Relaxed surfaces of Ga3InZn14O20 (P2/m)

Miller indices refer to the conventional cell with roughly a = 5.6 Å, b = 3.2 Å, c = 24.5 Å, beta = 94.0°. A slab's termination, or an adsorbate's site, needn't be the most stable one. Unless it was free, the lattice is the bulk crystal's, which may come from another functional.

A (210) slab (15 Ga, 5 In, 100 O and 70 Zn atoms), relaxed in PBEsol with the first 72 atoms held:
190
Lattice="8.5321 0 0 -1.1252 24.4319 0 0 0 25.0729" pbc="T T F"
Ga 6.12 10.774 10.631
O -0.535 15.516 10.587
O 6.144 12.983 10.776
Zn -0.511 18.697 10.784
O 2.527 0.867 10.881
Zn 2.471 2.833 10.92
O -0.514 20.671 10.885
Zn 6.173 16.102 10.975
O 2.458 6.037 11.076
O 6.18 18.059 11.087
In -0.509 24.264 11.082
Zn 2.465 7.994 11.188
Zn 6.168 21.262 11.243
O 0.621 3.424 11.278
O 6.112 23.229 11.283
Zn 0.618 5.398 11.379
O 2.494 11.112 11.388
Ga 2.518 13.322 11.533
O 0.642 8.58 11.577
Zn 0.661 10.555 11.704
O 2.54 15.288 11.662
O 5.43 0.805 11.766
Zn 2.519 18.62 11.815
Zn 5.492 2.746 11.941
O 0.702 13.128 11.887
O 2.52 20.572 11.92
Zn 0.702 15.957 12.039
O 5.503 6.058 12.129
O 0.702 17.925 12.143
Ga 2.54 24.208 12.136
Zn 5.502 8.027 12.233
Zn 0.713 21.237 12.331
O 3.685 3.412 12.352
O 5.503 10.856 12.385
Zn 3.686 5.364 12.457
O 0.774 23.179 12.505
O 3.665 8.696 12.61
Zn 5.544 13.428 12.568
Ga 3.687 10.662 12.739
O 5.563 15.404 12.695
O 3.711 12.871 12.884
Zn 5.587 18.585 12.893
O 0.093 0.755 12.989
Zn 0.037 2.721 13.029
O 5.584 20.559 12.994
Zn 3.74 15.99 13.084
O 0.025 5.925 13.185
O 3.747 17.947 13.196
In 5.589 24.152 13.19
Zn 0.032 7.882 13.297
O 6.719 3.312 13.387
Zn 3.734 21.15 13.352
O 3.678 23.117 13.391
Zn 6.716 5.286 13.488
O 0.061 11 13.496
Ga 0.085 13.21 13.641
O 6.74 8.468 13.685
Zn 6.76 10.443 13.812
O 0.107 15.176 13.771
O 2.997 0.693 13.875
Zn 0.085 18.508 13.923
Zn 3.058 2.634 14.049
O 6.8 13.016 13.996
O 0.087 20.46 14.029
Zn 6.801 15.844 14.147
O 3.069 5.946 14.238
Ga 0.106 24.096 14.245
Zn 3.069 7.915 14.342
O 6.801 17.813 14.252
Zn 6.812 21.125 14.44
O 1.251 3.3 14.461
O 3.07 10.744 14.494
O 7.459 11.661 6.929
O 7.425 15.366 7.277
Ga 7.287 13.539 7.427
O 1.524 0.909 7.699
Zn 5.777 11.326 7.664
O 5.446 13.292 7.747
O 7.441 20.785 7.711
O 1.816 6.304 7.882
Zn 5.906 16.252 7.932
O 5.58 18.076 7.918
Zn 7.226 18.954 7.914
Zn 1.553 2.786 8.054
O -0.093 3.644 8.118
O 1.895 11.49 8.059
Zn 1.584 8.123 8.227
O 0.018 9.132 8.323
Zn 1.93 13.444 8.347
O 5.813 23.504 8.311
Ga -1.113 24.42 8.321
Zn 0.248 5.458 8.434
Ga 0.121 11.032 8.381
O 1.959 15.358 8.387
Zn 5.92 21.628 8.395
O -0.002 13.181 8.724
Zn 0.188 15.978 8.74
O 4.911 0.955 8.775
O 1.976 20.707 8.79
O 0.085 18.015 8.916
In 3.077 0.003 8.995
O 4.874 6.343 8.987
Zn 1.799 18.864 8.965
Zn 4.772 2.794 9.125
O 3.009 3.539 9.075
O 4.946 10.663 9.148
Zn 0.19 21.291 9.076
Zn 3.115 5.634 9.17
Zn 4.773 8.199 9.344
O 0.132 23.266 9.251
O 2.949 8.782 9.428
Zn 2.987 10.801 9.485
Ga 4.975 13.662 9.488
O 4.973 15.534 9.513
Zn 4.928 18.679 9.655
O 7.826 1.003 9.786
Zn 7.856 2.981 9.849
O 3.26 13.162 9.837
Zn 3.019 16 9.832
O 4.972 20.675 9.772
O 7.943 6.227 9.992
Zn 7.984 8.268 10.027
O 3.127 17.978 10.023
Ga 4.921 24.339 10.011
O 6.058 3.609 10.233
O 7.927 11.001 10.212
Zn 3.145 21.323 10.185
Zn 6.08 5.63 10.284
O 3.214 23.275 10.351
Zn -0.547 13.521 10.515
O 6.165 8.784 10.551
O 6.936 23.038 14.539
Zn 1.256 5.276 14.576
O 1.224 8.564 14.79
Zn 3.202 13.196 14.785
O 3.18 15.229 14.813
Ga 1.269 10.519 14.869
O 1.312 12.818 14.935
O 6.195 0.666 15.068
Zn 3.135 18.377 15.056
O 3.141 20.408 15.108
Zn 6.157 2.628 15.182
O 6.087 5.987 15.242
Zn 1.342 15.673 15.311
O 1.297 17.73 15.314
In 3.15 24.125 15.383
O 4.299 3.182 15.455
Zn 6.176 7.976 15.542
Zn 1.323 21.05 15.47
O 1.224 23.023 15.518
Zn 4.323 5.194 15.607
O 6.216 10.819 15.574
O 0.43 0.704 15.863
O 4.283 8.563 15.936
Ga 6.14 12.922 15.853
Zn 4.327 10.572 15.952
O 6.212 14.943 15.955
Zn 4.53 15.86 16
Zn 6.157 18.322 16.149
Ga 6.245 23.92 16.14
O 4.354 12.587 16.186
O 6.232 20.348 16.208
Zn 4.502 21.16 16.18
Zn 0.524 2.732 16.268
O 0.49 5.876 16.254
O 4.374 17.694 16.337
Zn 7.337 5.054 16.352
O 4.613 22.99 16.513
O 7.243 3.218 16.609
O 0.847 10.834 16.65
Zn 0.595 7.86 16.712
Zn 0.585 12.939 16.762
O 7.389 8.696 16.924
Ga 7.554 10.532 16.855
Zn 0.409 18.517 16.859
Zn 3.31 2.673 17.016
O 0.761 14.84 16.97
O 3.438 0.71 17.137
Zn 7.662 15.715 17.056
O 0.672 20.353 17.17
In 0.559 24.155 17.238
Zn 3.514 7.472 17.286
O 7.292 12.404 17.27
Zn -0.952 21.264 17.263
O 3.852 5.573 17.384
O 7.433 17.544 17.373
O 1.728 3.402 17.628
Zn 1.904 5.359 17.644
O 7.337 23.118 17.593
O 1.826 7.342 18.073
